Relaxed point defects in Hf2N4C (P-3m1)

Each is one defect in a periodic cell, named by the atoms that it adds and removes. Nearby atoms may have rearranged, and its site needn't be the most stable one. Unless it was free, the lattice is the bulk crystal's, which may come from another functional.

One N vacancy (C9Hf18N35, charge +3), loosely relaxed in r2SCAN:
62
Lattice="5.2721 -3.0439 -8.0408 0 6.0877 -8.0408 5.2721 3.0439 8.0408" pbc="T T T"
N 5.261 3.127 -13.154
C 5.273 3.221 -11.94
N 5.293 3.295 -10.687
Hf 3.392 3.98 -9.476
Hf 7.172 3.977 -9.481
Hf 5.275 0.994 -9.374
N 5.275 -1.017 -8.881
N 3.503 2.007 -8.914
N 7.053 2.004 -8.906
N 1.741 5.07 -8.915
N 8.82 5.065 -8.905
N 3.697 4.16 -7.405
N 6.841 4.166 -7.409
N 5.273 1.019 -7.187
Hf 3.536 2.066 -6.758
Hf 7.01 2.067 -6.759
Hf 1.813 5.068 -6.762
Hf 8.743 5.065 -6.759
Hf 5.271 -1.017 -6.671
Hf 5.278 5.067 -6.448
N 1.943 3.15 -5.306
N 8.589 3.158 -5.308
N 5.266 3.078 -5.243
N 3.537 6.067 -5.25
N 6.987 6.062 -5.235
N 3.569 -0.022 -5.125
N 6.938 -0.028 -5.114
C 1.853 3.096 -4.074
C 8.694 3.096 -4.077
C 5.273 3.043 -4.015
C 3.514 6.086 -4.022
C 7.026 6.082 -4.008
C 3.668 -0.082 -3.911
C 6.874 -0.083 -3.899
N 8.796 3.035 -2.852
N 1.763 3.042 -2.847
N 5.281 3.029 -2.787
N 3.505 6.098 -2.793
N 7.041 6.089 -2.78
N 3.756 -0.13 -2.661
N 6.832 -0.128 -2.645
Hf 5.279 1.167 -1.439
Hf 1.74 1.028 -1.333
Hf 8.806 1.026 -1.332
Hf 3.516 4.057 -1.313
Hf 7.032 4.06 -1.315
Hf 5.277 7.104 -1.314
N 3.512 2.048 -0.871
N 7.042 2.054 -0.868
N 5.273 5.073 -0.83
N 5.275 0.796 0.632
N 1.76 1.015 0.859
N 8.78 1.011 0.861
N 3.492 4.042 0.891
N 7.049 4.05 0.881
N 5.277 7.132 0.887
Hf 3.549 1.981 1.278
Hf 7.003 1.992 1.281
Hf 5.274 5.072 1.3
N 5.273 2.811 2.733
C 5.274 2.928 3.964
N 5.273 3.043 5.19

One N vacancy (C9Hf18N35, charge -3), loosely relaxed in r2SCAN:
62
Lattice="5.2721 -3.0439 -8.0408 0 6.0877 -8.0408 5.2721 3.0439 8.0408" pbc="T T T"
C 5.284 3.612 -12.193
N 5.334 3.274 -10.885
Hf 6.931 4.002 -9.452
N 5.269 -1.042 -9.385
Hf 5.217 1.008 -9.362
Hf 3.57 4.06 -9.406
N 7.002 1.975 -8.916
N 3.486 2.057 -8.883
N 8.753 5.001 -8.876
N 1.761 5.076 -8.888
N 5.283 5.12 -8.835
N 5.222 0.91 -7.238
N 6.964 3.994 -7.175
N 3.548 4.054 -7.176
Hf 6.95 1.945 -6.771
Hf 3.539 1.992 -6.748
Hf 8.766 5.016 -6.73
Hf 1.759 5.065 -6.722
Hf 5.278 5.097 -6.724
Hf 5.287 -1.383 -5.915
N 1.722 3.041 -5.304
N 8.838 3.041 -5.302
N 3.598 6.118 -5.263
N 6.957 6.084 -5.253
N 3.409 0.073 -5.191
N 7.075 0.133 -5.2
N 5.231 2.924 -5.206
C 1.916 3.062 -4.086
C 8.706 3.184 -4.085
C 3.478 0.03 -3.963
C 7.027 0.036 -3.971
C 5.278 2.958 -3.983
C 3.539 6.068 -4.036
C 7.003 6.09 -4.025
N 2.112 3.062 -2.884
N 8.574 3.315 -2.88
N 5.325 2.999 -2.752
N 3.511 6.02 -2.811
N 7.024 6.1 -2.798
N 3.526 0.033 -2.736
N 7.039 0.014 -2.742
Hf 1.768 1.034 -1.253
Hf 5.301 1.029 -1.269
Hf 3.505 4.058 -1.325
Hf 7.034 4.066 -1.324
Hf 5.269 7.094 -1.319
Hf 8.811 0.955 -1.238
N 5.275 5.068 -0.85
N 3.539 2.025 -0.807
N 7.091 2.028 -0.832
N 7.019 4.05 0.838
N 3.498 4.06 0.83
N 8.903 1.003 0.886
N 1.662 1.068 0.883
N 5.302 1.072 0.867
N 5.275 7.103 0.852
Hf 3.491 2.037 1.313
Hf 7.107 2.028 1.304
Hf 5.261 5.064 1.328
N 5.23 3.118 2.747
C 5.227 2.894 3.961
N 5.219 2.674 5.158

One N vacancy (C9Hf18N35, charge +1), loosely relaxed in r2SCAN:
62
Lattice="5.2721 -3.0439 -8.0408 0 6.0877 -8.0408 5.2721 3.0439 8.0408" pbc="T T T"
C 5.237 3.064 -12.485
N 5.263 3.046 -11.306
Hf 5.274 0.969 -9.358
Hf 3.479 4.08 -9.362
Hf 7.074 4.087 -9.36
N 3.547 2.042 -8.953
N 7.001 2.048 -8.95
N 5.275 5.04 -8.955
N 5.275 -1.028 -8.847
N 1.756 5.077 -8.847
N 8.803 5.078 -8.844
N 5.269 1.037 -7.212
N 3.538 4.046 -7.216
N 7.009 4.047 -7.214
Hf 5.274 -0.96 -6.702
Hf 3.522 2.031 -6.72
Hf 7.023 2.03 -6.721
Hf 1.81 5.038 -6.705
Hf 8.735 5.045 -6.699
Hf 5.276 5.063 -6.721
N 3.533 0.037 -5.238
N 6.997 0.042 -5.237
N 1.8 3.047 -5.237
N 5.264 3.044 -5.24
N 8.731 3.052 -5.237
N 3.532 6.044 -5.237
N 7.008 6.043 -5.237
C 3.503 0.024 -4.007
C 7.046 0.023 -4.007
C 1.774 3.022 -4.007
C 5.269 3.045 -4.009
C 8.772 3.02 -4.007
C 3.541 6.087 -4.007
C 7.003 6.084 -4.007
N 3.474 0.006 -2.777
N 7.092 -0.001 -2.778
N 1.744 3.002 -2.777
N 5.274 3.046 -2.776
N 8.817 2.994 -2.778
N 3.544 6.131 -2.777
N 7.005 6.126 -2.778
Hf 1.753 1.015 -1.293
Hf 5.272 1.013 -1.31
Hf 8.789 1.014 -1.292
Hf 3.509 4.063 -1.309
Hf 7.031 4.065 -1.309
Hf 5.274 7.111 -1.292
N 3.502 2.019 -0.81
N 7.043 2.023 -0.815
N 5.273 5.091 -0.81
N 1.722 0.993 0.949
N 5.268 0.999 0.852
N 8.818 0.999 0.942
N 3.5 4.069 0.855
N 7.042 4.068 0.852
N 5.27 7.145 0.95
Hf 3.508 2.025 1.346
Hf 7.033 2.024 1.344
Hf 5.274 5.08 1.347
N 5.269 3.044 2.813
C 5.277 3.043 4.044
N 5.285 3.042 5.276

One N vacancy (C9Hf18N35, charge -1), loosely relaxed in r2SCAN:
62
Lattice="5.2721 -3.0439 -8.0408 0 6.0877 -8.0408 5.2721 3.0439 8.0408" pbc="T T T"
C 5.409 3.645 -12.529
N 5.663 3.428 -11.4
Hf 7.011 4.051 -9.405
Hf 5.278 0.869 -9.291
Hf 3.414 4.068 -9.304
N 3.635 2.017 -9.03
N 6.961 2.012 -8.973
N 5.247 5.073 -8.979
N 8.764 5.027 -8.881
N 5.253 -1.133 -8.804
N 1.738 5.16 -8.848
N 5.24 0.962 -7.167
N 6.941 3.973 -7.247
N 3.62 4.066 -7.204
Hf 3.471 2.048 -6.786
Hf 8.654 5.008 -6.76
Hf 6.997 1.988 -6.729
Hf 1.837 4.975 -6.744
Hf 5.293 5.078 -6.739
Hf 5.269 -1.048 -6.645
N 1.819 3.049 -5.26
N 3.453 0.017 -5.233
N 7.053 0.072 -5.229
N 5.25 2.996 -5.229
N 8.651 3.075 -5.23
N 3.559 6.004 -5.233
N 6.967 6.009 -5.208
C 3.438 0.017 -4.004
C 7.08 0.078 -4.001
C 1.765 2.988 -4.029
C 5.268 3.017 -4.002
C 8.763 2.999 -4.007
C 3.55 6.027 -4.004
C 6.975 6.06 -3.981
N 3.43 0.01 -2.776
N 7.095 0.061 -2.774
N 1.714 2.936 -2.803
N 8.876 2.925 -2.784
N 5.286 3.039 -2.768
N 3.532 6.054 -2.776
N 6.989 6.113 -2.75
Hf 1.756 1.028 -1.282
Hf 5.284 1.041 -1.291
Hf 8.766 0.976 -1.277
Hf 3.485 4.065 -1.297
Hf 7.025 4.139 -1.27
Hf 5.318 7.089 -1.213
N 3.508 2.032 -0.812
N 7.056 2.047 -0.819
N 5.203 5.052 -0.828
N 5.273 1.019 0.851
N 7.034 3.987 0.858
N 3.511 4.085 0.862
N 1.762 0.978 0.977
N 8.794 0.954 0.963
N 5.206 7.213 1.028
Hf 3.521 2.047 1.332
Hf 7.039 2.013 1.345
Hf 5.336 5.113 1.294
N 5.256 3.05 2.809
C 5.263 3.018 4.043
N 5.27 2.987 5.27

One N vacancy (C9Hf18N35, charge +2, atomic moments summing to 0.6 μB), loosely relaxed in r2SCAN:
62
Lattice="5.2721 -3.0439 -8.0408 0 6.0877 -8.0408 5.2721 3.0439 8.0408" pbc="T T T"
N 5.271 3.086 -13.219
C 5.277 3.161 -11.998
N 5.288 3.226 -10.755
Hf 5.277 1.005 -9.369
Hf 3.472 4.029 -9.418
Hf 7.082 4.027 -9.423
N 5.272 -1.016 -8.886
N 3.514 2.025 -8.908
N 7.044 2.024 -8.904
N 1.762 5.07 -8.908
N 8.797 5.063 -8.903
N 3.649 4.136 -7.319
N 6.89 4.138 -7.325
N 5.272 1.019 -7.193
Hf 8.756 5.066 -6.751
Hf 5.272 -1.017 -6.697
Hf 3.531 2.055 -6.746
Hf 7.017 2.053 -6.749
Hf 1.793 5.069 -6.749
Hf 5.277 5.067 -6.48
N 1.879 3.113 -5.29
N 8.651 3.122 -5.291
N 3.545 -0.005 -5.186
N 6.988 -0.011 -5.183
N 5.268 3.069 -5.238
N 3.524 6.079 -5.242
N 6.992 6.066 -5.233
C 1.82 3.077 -4.057
C 8.722 3.08 -4.059
C 3.625 -0.055 -3.965
C 6.931 -0.055 -3.961
C 5.273 3.03 -4.008
C 3.502 6.096 -4.011
C 7.036 6.09 -4.003
N 1.759 3.041 -2.828
N 5.279 3.007 -2.781
N 8.792 3.038 -2.83
N 3.49 6.108 -2.784
N 7.061 6.102 -2.776
N 3.701 -0.1 -2.724
N 6.887 -0.094 -2.718
Hf 5.276 1.072 -1.379
Hf 1.746 1.022 -1.325
Hf 8.797 1.017 -1.326
Hf 3.518 4.055 -1.318
Hf 7.034 4.058 -1.317
Hf 5.279 7.105 -1.32
N 3.521 2.028 -0.866
N 7.031 2.033 -0.864
N 5.275 5.073 -0.846
N 5.27 0.852 0.719
N 1.759 1.016 0.85
N 8.779 1.011 0.856
N 3.501 4.049 0.864
N 7.044 4.051 0.86
N 5.273 7.121 0.863
Hf 3.537 1.998 1.291
Hf 7.007 2 1.291
Hf 5.276 5.07 1.295
N 5.274 2.888 2.75
C 5.273 2.965 3.982
N 5.273 3.043 5.211

One N vacancy (C9Hf18N35, charge -2, atomic moments summing to 0.6 μB), loosely relaxed in r2SCAN:
62
Lattice="5.2721 -3.0439 -8.0408 0 6.0877 -8.0408 5.2721 3.0439 8.0408" pbc="T T T"
C 5.304 3.675 -12.208
N 5.328 3.316 -10.968
Hf 6.956 4.032 -9.417
Hf 3.55 4.067 -9.387
N 5.268 -1.078 -9.334
Hf 5.231 0.952 -9.336
N 3.521 2.046 -8.894
N 6.981 1.991 -8.929
N 8.754 5.016 -8.872
N 1.77 5.064 -8.872
N 5.275 5.121 -8.853
N 5.237 0.859 -7.206
N 3.545 4.04 -7.186
N 6.979 4.004 -7.192
Hf 6.967 1.952 -6.763
Hf 3.545 1.978 -6.747
Hf 8.776 5.026 -6.735
Hf 1.761 5.055 -6.733
Hf 5.277 5.084 -6.725
Hf 5.287 -1.312 -6.017
N 8.819 3.045 -5.297
N 1.726 3.054 -5.297
N 3.561 6.097 -5.25
N 3.397 0.069 -5.183
N 7.097 0.136 -5.194
N 5.24 2.94 -5.224
N 6.989 6.067 -5.245
C 1.893 3.062 -4.076
C 8.708 3.153 -4.074
C 3.451 0.049 -3.955
C 7.055 0.059 -3.965
C 5.273 2.962 -3.997
C 3.525 6.066 -4.022
C 7.024 6.078 -4.017
N 2.063 3.052 -2.867
N 8.596 3.252 -2.862
N 5.307 2.991 -2.767
N 3.505 6.037 -2.794
N 7.041 6.093 -2.788
N 3.5 0.045 -2.729
N 7.054 0.021 -2.738
Hf 1.763 1.014 -1.276
Hf 5.288 1.038 -1.266
Hf 8.795 0.968 -1.256
Hf 3.493 4.058 -1.328
Hf 7.041 4.066 -1.327
Hf 5.269 7.093 -1.318
N 5.269 5.061 -0.865
N 3.52 2.022 -0.798
N 7.069 2.031 -0.82
N 3.494 4.064 0.818
N 7.026 4.061 0.834
N 8.887 1.017 0.893
N 1.671 1.056 0.901
N 5.291 1.056 0.875
N 5.273 7.096 0.855
Hf 3.496 2.046 1.319
Hf 7.091 2.038 1.307
Hf 5.259 5.063 1.324
N 5.237 3.113 2.737
C 5.249 2.893 3.953
N 5.259 2.678 5.151

One Hf vacancy (C9Hf17N36, charge -4), loosely relaxed in r2SCAN:
62
Lattice="5.2721 -3.0439 -8.0408 0 6.0877 -8.0408 5.2721 3.0439 8.0408" pbc="T T T"
N 5.28 2.595 -13.154
C 5.271 2.864 -11.97
N 5.265 3.11 -10.754
N 5.274 -1.009 -9.351
Hf 3.527 4.07 -9.333
Hf 7.024 4.064 -9.341
Hf 5.265 1.032 -9.204
N 3.49 2.04 -8.885
N 7.055 2.034 -8.898
N 1.758 5.055 -8.888
N 8.799 5.052 -8.896
N 5.279 5.077 -8.835
N 5.272 1.108 -7.168
N 3.508 4.063 -7.166
N 7.037 4.059 -7.177
Hf 3.509 1.999 -6.719
Hf 7.037 1.999 -6.725
Hf 1.724 5.093 -6.721
Hf 5.274 5.073 -6.719
Hf 8.821 5.079 -6.721
N 1.694 3.014 -5.333
N 8.842 3.011 -5.332
N 5.276 3.111 -5.219
N 3.554 6.079 -5.223
N 6.971 6.062 -5.215
N 3.134 0.232 -5.116
N 7.422 0.232 -5.115
C 1.892 3.115 -4.118
C 8.657 3.132 -4.116
C 5.278 3.051 -3.997
C 3.515 6.097 -4
C 7.025 6.088 -3.992
C 3.364 0.09 -3.931
C 7.187 0.095 -3.932
N 2.092 3.215 -2.925
N 8.465 3.259 -2.925
N 5.28 2.998 -2.771
N 3.483 6.111 -2.774
N 7.076 6.112 -2.767
N 3.578 -0.041 -2.717
N 6.974 -0.03 -2.715
Hf 3.523 4.066 -1.353
Hf 5.272 1.013 -1.296
Hf 7.023 4.07 -1.346
Hf 5.279 7.102 -1.35
Hf 1.764 1.017 -1.176
Hf 8.779 1.018 -1.154
N 5.273 5.077 -0.915
N 3.532 2.047 -0.85
N 7.018 2.054 -0.848
N 3.53 4.07 0.774
N 7.007 4.075 0.78
N 5.271 7.079 0.779
N 1.826 0.983 0.865
N 5.27 1.021 0.87
N 8.701 0.97 0.877
Hf 3.485 2.054 1.321
Hf 7.049 2.059 1.327
Hf 5.269 5.07 1.296
N 5.263 3.118 2.706
C 5.286 2.891 3.92
N 5.31 2.657 5.11

One Hf vacancy (C9Hf17N36, charge -3, atomic moments summing to 0.7 μB), loosely relaxed in r2SCAN:
62
Lattice="5.2721 -3.0439 -8.0408 0 6.0877 -8.0408 5.2721 3.0439 8.0408" pbc="T T T"
N 5.272 2.63 -13.181
C 5.27 2.877 -11.993
N 5.272 3.097 -10.77
Hf 5.265 1.074 -9.269
Hf 3.526 4.073 -9.345
Hf 7.025 4.068 -9.346
N 5.269 -1.016 -9.079
N 7.065 2.046 -8.918
N 3.479 2.056 -8.905
N 1.761 5.036 -8.91
N 8.793 5.033 -8.914
N 5.28 5.073 -8.838
N 5.275 1.112 -7.225
N 3.508 4.062 -7.165
N 7.04 4.053 -7.172
Hf 3.52 1.997 -6.729
Hf 7.027 1.996 -6.73
Hf 1.726 5.107 -6.733
Hf 5.276 5.077 -6.73
Hf 8.815 5.089 -6.729
N 1.701 3.026 -5.268
N 8.831 3.022 -5.265
N 5.273 3.068 -5.252
N 3.501 6.107 -5.256
N 7 6.076 -5.247
N 3.156 0.217 -5.143
N 7.391 0.222 -5.14
C 3.375 0.085 -3.956
C 7.18 0.095 -3.952
C 1.761 3.04 -4.041
C 5.278 3.048 -4.027
C 8.794 3.053 -4.037
C 3.506 6.098 -4.03
C 7.026 6.085 -4.022
N 5.283 3.035 -2.8
N 1.832 3.059 -2.815
N 8.745 3.091 -2.81
N 3.517 6.085 -2.803
N 7.049 6.091 -2.795
N 3.574 -0.032 -2.735
N 6.994 -0.021 -2.728
Hf 5.273 1.009 -1.306
Hf 3.527 4.066 -1.345
Hf 7.025 4.069 -1.342
Hf 5.278 7.104 -1.345
Hf 1.806 0.992 -1.244
Hf 8.733 0.991 -1.222
N 3.552 2.055 -0.873
N 6.995 2.059 -0.868
N 5.275 5.078 -0.908
N 1.825 0.982 0.802
N 8.698 0.963 0.821
N 3.53 4.073 0.778
N 7.009 4.075 0.784
N 5.272 7.085 0.781
N 5.269 1.027 0.87
Hf 3.475 2.044 1.311
Hf 7.058 2.046 1.315
Hf 5.272 5.074 1.286
N 5.263 3.108 2.769
C 5.284 3.045 3.996
N 5.305 2.968 5.222

One C vacancy (C8Hf18N36, charge -3, atomic moments summing to 0.7 μB), loosely relaxed in r2SCAN:
62
Lattice="5.2721 -3.0439 -8.0408 0 6.0877 -8.0408 5.2721 3.0439 8.0408" pbc="T T T"
N 5.266 3.05 -13.657
N 5.274 3.047 -10.416
Hf 5.269 1.182 -9.398
Hf 3.657 3.981 -9.396
Hf 6.883 3.979 -9.399
N 5.276 -1.011 -8.922
N 1.758 5.072 -8.928
N 8.787 5.071 -8.924
N 3.428 1.983 -8.81
N 7.116 1.982 -8.812
N 5.273 5.173 -8.808
N 5.271 1.035 -7.159
N 7.011 4.051 -7.155
N 3.528 4.052 -7.15
Hf 5.276 -1.092 -6.722
Hf 3.507 2.021 -6.721
Hf 7.037 2.024 -6.724
Hf 1.685 5.109 -6.731
Hf 5.274 5.083 -6.719
Hf 8.86 5.105 -6.726
N 3.474 -0.028 -5.255
N 7.053 -0.036 -5.256
N 1.701 3.033 -5.256
N 8.826 3.035 -5.257
N 3.498 6.145 -5.255
N 7.027 6.138 -5.256
N 5.268 3.041 -5.22
C 3.533 -0.013 -4.027
C 7.013 -0.017 -4.027
C 5.277 3.038 -3.996
C 1.752 3.063 -4.028
C 8.792 3.067 -4.029
C 3.502 6.085 -4.027
C 7.043 6.078 -4.029
N 3.579 0.018 -2.801
N 6.982 0.015 -2.801
N 5.289 3.035 -2.768
N 1.811 3.075 -2.802
N 8.752 3.084 -2.802
N 3.523 6.026 -2.802
N 7.041 6.02 -2.803
Hf 1.752 1.015 -1.317
Hf 5.274 1.04 -1.305
Hf 8.8 1.011 -1.315
Hf 7.012 4.048 -1.306
Hf 3.533 4.05 -1.303
Hf 5.271 7.106 -1.318
N 3.528 2.035 -0.859
N 7.026 2.032 -0.856
N 5.275 5.055 -0.856
N 1.804 1.042 0.778
N 8.744 1.039 0.78
N 5.271 7.043 0.778
N 5.273 1.054 0.872
N 3.541 4.04 0.873
N 6.998 4.038 0.874
Hf 3.52 2.028 1.311
Hf 7.031 2.026 1.31
Hf 5.272 5.06 1.311
N 5.258 3.051 2.789
C 5.267 3.049 4.015
N 5.275 3.046 5.241

One interstitial N atom (C9Hf18N37, charge +1), loosely relaxed in r2SCAN:
64
Lattice="5.2721 -3.0439 -8.0408 0 6.0877 -8.0408 5.2721 3.0439 8.0408" pbc="T T T"
N 5.194 3.02 -13.32
C 5.349 2.966 -12.104
N 5.52 2.918 -10.888
Hf 7.125 3.944 -9.584
Hf 3.37 4.119 -9.353
Hf 5.351 1.11 -9.318
N 5.218 -0.921 -8.901
N 7.226 1.935 -8.888
N 3.536 2.092 -8.927
N 5.331 4.955 -8.863
N 8.737 5.074 -8.921
N 1.639 5.151 -8.912
N 5.696 3.782 -8.046
N 5.309 1.07 -7.162
N 6.891 4.053 -7.228
N 3.328 4.181 -7.197
Hf 3.549 2.145 -6.766
Hf 8.713 5.075 -6.78
Hf 5.221 -0.967 -6.725
Hf 7.144 1.936 -6.728
Hf 1.603 5.134 -6.731
Hf 5.117 5.097 -6.506
N 7.086 0.078 -5.26
N 8.591 3.095 -5.308
N 3.569 -0.1 -5.199
N 1.643 3.072 -5.247
N 5.043 3.193 -5.202
N 6.99 6.043 -5.237
N 3.487 6.162 -5.247
C 8.623 3.068 -4.073
C 3.613 -0.121 -3.974
C 7.047 0.024 -4.034
C 1.735 3.014 -4.022
C 5.161 3.068 -3.985
C 3.539 6.14 -4.024
C 7.033 6.117 -4.01
N 7.012 -0.049 -2.807
N 1.832 2.962 -2.796
N 5.277 2.957 -2.769
N 8.657 3.039 -2.849
N 3.589 6.115 -2.801
N 7.059 6.184 -2.784
N 3.655 -0.141 -2.74
Hf 5.307 0.961 -1.269
Hf 8.774 1.033 -1.349
Hf 1.693 1.089 -1.318
Hf 3.64 3.96 -1.314
Hf 7.09 4.043 -1.32
Hf 5.229 7.099 -1.326
N 5.353 5.061 -0.86
N 3.542 1.942 -0.828
N 7.011 2.021 -0.826
N 8.779 1 0.823
N 5.176 7.087 0.824
N 5.289 0.972 0.877
N 1.699 1.084 0.854
N 3.633 3.998 0.867
N 7.129 4.062 0.856
Hf 3.525 1.993 1.321
Hf 7.04 2.028 1.345
Hf 5.36 5.059 1.314
N 5.38 3.041 2.792
C 5.298 3.095 4.018
N 5.213 3.145 5.244

One interstitial N atom (C9Hf18N37, charge +3), loosely relaxed in r2SCAN:
64
Lattice="5.2721 -3.0439 -8.0408 0 6.0877 -8.0408 5.2721 3.0439 8.0408" pbc="T T T"
N 5.18 2.998 -13.332
C 5.289 2.997 -12.113
N 5.427 3.006 -10.887
Hf 7.253 3.909 -9.781
Hf 5.318 1.079 -9.351
Hf 3.421 4.087 -9.376
N 5.209 -0.958 -8.903
N 7.175 2.031 -8.904
N 3.535 2.078 -8.906
N 8.702 5.001 -8.881
N 1.704 5.11 -8.894
N 5.395 4.983 -8.83
N 5.792 3.937 -8.09
N 5.305 1.063 -7.191
N 6.829 4.097 -7.248
N 3.463 4.183 -7.195
Hf 5.222 -0.976 -6.734
Hf 7.106 1.95 -6.705
Hf 3.542 2.102 -6.732
Hf 1.661 5.106 -6.727
Hf 8.752 5.085 -6.714
Hf 5.061 5.207 -6.351
N 7.058 0.084 -5.279
N 1.717 3.063 -5.259
N 8.526 3.152 -5.297
N 3.561 -0.059 -5.215
N 5.139 3.167 -5.195
N 6.954 6.026 -5.221
N 3.436 6.178 -5.242
C 7.032 0.014 -4.057
C 8.611 3.096 -4.062
C 3.638 -0.105 -3.99
C 1.743 3.031 -4.026
C 5.207 3.047 -3.972
C 3.546 6.12 -4.029
C 7.03 6.097 -3.991
N 3.719 -0.151 -2.757
N 7.018 -0.082 -2.827
N 1.774 3.009 -2.794
N 8.694 3.042 -2.839
N 3.648 6.056 -2.813
N 7.079 6.165 -2.77
N 5.273 2.95 -2.75
Hf 5.296 1.016 -1.322
Hf 8.763 1.003 -1.341
Hf 1.696 1.069 -1.315
Hf 3.6 3.989 -1.311
Hf 7.087 4.042 -1.314
Hf 5.275 7.087 -1.295
N 3.519 1.974 -0.845
N 7.012 2.006 -0.831
N 5.34 5.053 -0.85
N 8.765 0.984 0.834
N 5.216 7.096 0.843
N 5.243 0.955 0.855
N 1.694 1.059 0.853
N 3.582 4.029 0.856
N 7.102 4.044 0.858
Hf 3.487 2.023 1.297
Hf 7.025 2.018 1.35
Hf 5.343 5.052 1.319
N 5.336 3 2.804
C 5.26 3.029 4.033
N 5.183 3.055 5.265

One interstitial N atom (C9Hf18N37, charge -1), loosely relaxed in r2SCAN:
64
Lattice="5.2721 -3.0439 -8.0408 0 6.0877 -8.0408 5.2721 3.0439 8.0408" pbc="T T T"
N 4.858 3.309 -13.241
N 6.261 2.495 -12.815
C 5.387 2.997 -11.986
N 5.16 3.12 -10.723
Hf 5.285 1.059 -9.379
Hf 3.573 4.048 -9.394
Hf 7.02 4.065 -9.377
N 5.289 -1.002 -8.908
N 3.503 2.022 -8.885
N 7.056 2.04 -8.888
N 1.801 5.069 -8.938
N 5.291 5.117 -8.887
N 8.804 5.084 -8.907
N 5.286 1.027 -7.206
N 3.566 4.049 -7.18
N 7.044 4.071 -7.205
Hf 5.258 -1.014 -6.726
Hf 3.515 2.014 -6.735
Hf 7.041 2.041 -6.733
Hf 1.831 5.052 -6.703
Hf 5.302 5.106 -6.734
Hf 8.793 5.115 -6.723
N 3.494 0.023 -5.293
N 7.042 0.016 -5.267
N 8.795 3.052 -5.267
N 7.018 6.124 -5.291
N 1.854 2.813 -5.249
N 5.335 3.024 -5.247
N 3.781 6.143 -5.249
C 3.528 0.04 -4.062
C 7.019 6.088 -4.06
C 7.043 0 -4.038
C 1.817 2.939 -4.029
C 5.288 3.056 -4.022
C 8.81 3.062 -4.038
C 3.656 6.121 -4.028
N 7.045 -0.009 -2.809
N 3.558 0.061 -2.835
N 1.778 3.056 -2.805
N 5.245 3.085 -2.791
N 8.821 3.066 -2.809
N 3.537 6.104 -2.803
N 7.017 6.051 -2.833
Hf 1.762 1.016 -1.312
Hf 5.268 1.041 -1.346
Hf 8.799 1.03 -1.349
Hf 3.523 4.078 -1.326
Hf 7.022 4.084 -1.344
Hf 5.293 7.134 -1.309
N 7.032 2.049 -0.915
N 3.504 2.043 -0.849
N 5.271 5.11 -0.848
N 5.284 1.054 0.795
N 8.763 1.051 0.775
N 3.531 4.068 0.847
N 7.016 4.056 0.797
N 1.761 1 0.878
N 5.303 7.14 0.883
Hf 3.529 2.035 1.311
Hf 7.026 2.047 1.271
Hf 5.29 5.086 1.311
N 5.282 3.056 2.769
C 5.288 3.055 3.998
N 5.291 3.057 5.228

One interstitial N atom (C9Hf18N37, charge -3), loosely relaxed in r2SCAN:
64
Lattice="5.2721 -3.0439 -8.0408 0 6.0877 -8.0408 5.2721 3.0439 8.0408" pbc="T T T"
N 5.238 3.048 -13.27
C 5.291 3.058 -12.045
N 5.328 3.065 -10.817
Hf 5.287 1.013 -9.382
Hf 7.061 4.04 -9.378
Hf 3.522 4.06 -9.383
N 3.517 2.002 -8.982
N 5.281 -1.011 -8.862
N 7.04 2.015 -8.855
N 1.774 5.066 -8.867
N 5.265 5.078 -8.862
N 8.792 5.1 -8.917
N 5.256 1.02 -7.257
N 3.516 3.977 -7.282
N 7.035 4.063 -7.189
Hf 3.513 2.002 -6.766
Hf 5.276 -0.991 -6.718
Hf 7.035 2.004 -6.73
Hf 8.788 5.061 -6.744
Hf 1.858 5.055 -6.642
Hf 5.174 5.072 -6.649
N 3.507 0.029 -5.331
N 1.761 2.98 -5.326
N 5.269 2.984 -5.32
N 6.677 0.208 -5.182
N 8.768 3.105 -5.229
N 3.517 5.572 -5.239
N 7.031 6.11 -5.239
C 3.526 -0.115 -4.103
C 1.656 3.103 -4.104
C 5.378 3.076 -4.097
C 3.514 6.397 -4.083
C 6.796 0.149 -3.964
C 8.783 3.024 -4.007
C 7 6.108 -4.013
N 3.548 -0.26 -2.895
N 1.544 3.219 -2.895
N 5.494 3.155 -2.883
N 8.798 2.952 -2.78
N 3.518 5.906 -2.788
N 6.986 6.1 -2.784
N 6.874 0.121 -2.739
Hf 3.507 4.144 -1.469
Hf 5.26 1.015 -1.277
Hf 8.79 1.031 -1.316
Hf 7.018 4.052 -1.346
Hf 5.24 7.078 -1.345
Hf 1.764 1.006 -1.247
N 3.506 2.056 -1.22
N 7.03 2.024 -0.824
N 5.266 5.055 -0.827
N 8.787 1.018 0.849
N 7.042 4.061 0.774
N 1.794 1.053 0.923
N 5.22 1.071 0.906
N 5.264 7.1 0.851
N 3.514 3.967 0.973
Hf 7.022 2.051 1.318
Hf 5.267 5.044 1.3
Hf 3.513 1.952 1.741
N 5.63 3.26 2.861
N 3.513 1.61 3.732
C 5.513 3.198 4.078
N 5.438 3.168 5.305
